Relaxed structures: Fm-3m TiN(100) on P42/ncm AuBr(001)

2 cells of TiN(100) on 1 of AuBr(001), with [010] along [100]; the film is strained by −1.2% and −1.2% in the plane and +0.6% along its normal. The learned potential PET-MAD placed the film on the substrate, for up to three pairs of terminations. DFT then relaxed up to 6 Å on each side of the interface, with the rest of the substrate held and the rest of the film rigid, and the same atoms of each slab alone.

The interface (6 Au, 6 Br, 12 N and 12 Ti atoms), relaxed in r2SCAN+rVV10:
36
Lattice="4.1836 0 0 0 4.1836 0 0 0 43.2" pbc="T T F"
Br 0.002 2.089 6.573
Au 1.048 1.041 8.566
Au 3.141 3.131 8.568
Br 2.095 4.176 10.552
Br 0 2.092 12.855
Au 3.138 1.046 14.841
Au 1.046 3.138 14.841
Br 2.092 0 16.827
Br 0.003 2.095 19.064
Au 1.045 1.036 21.064
Au 3.125 3.139 21.064
Br 2.045 4.142 23.124
N 0.019 0.057 25.935
N 2.112 2.147 25.935
Ti 2.113 0.058 26.034
Ti 0.02 2.148 26.061
N 2.111 0.056 28.042
N 0.02 2.148 28.046
Ti 0.02 0.057 28.111
Ti 2.112 2.148 28.111
N 0.019 0.056 30.231
Ti 2.111 0.056 30.171
Ti 0.019 2.148 30.169
N 2.111 2.148 30.231
Ti 0.019 0.057 32.339
N 2.112 0.056 32.306
N 0.021 2.148 32.306
Ti 2.111 2.149 32.339
N 0.019 0.054 34.445
Ti 2.109 0.054 34.424
Ti 0.017 2.146 34.424
N 2.111 2.146 34.445
Ti 0.019 0.054 36.438
Ti 2.111 2.145 36.438
N 2.112 0.056 36.634
N 0.02 2.148 36.634

The strained slab of Fm-3m TiN(100) alone (12 N and 12 Ti atoms), relaxed in r2SCAN+rVV10:
24
Lattice="4.1836 0 0 0 4.1836 0 0 0 24" pbc="T T F"
N 0.019 0.059 6.641
N 2.111 2.15 6.641
Ti 2.111 0.059 6.813
Ti 0.019 2.151 6.813
N 2.111 0.059 8.792
N 0.019 2.151 8.792
Ti 0.019 0.059 8.86
Ti 2.111 2.151 8.86
Ti 2.111 0.059 10.911
Ti 0.019 2.151 10.911
N 0.019 0.059 10.972
N 2.111 2.151 10.972
N 2.112 0.058 13.046
N 0.02 2.15 13.046
Ti 0.019 0.059 13.079
Ti 2.111 2.151 13.079
N 0.019 0.056 15.185
Ti 2.109 0.057 15.164
Ti 0.017 2.148 15.164
N 2.111 2.148 15.185
Ti 0.019 0.056 17.178
Ti 2.111 2.148 17.178
N 2.111 0.058 17.374
N 0.02 2.15 17.374
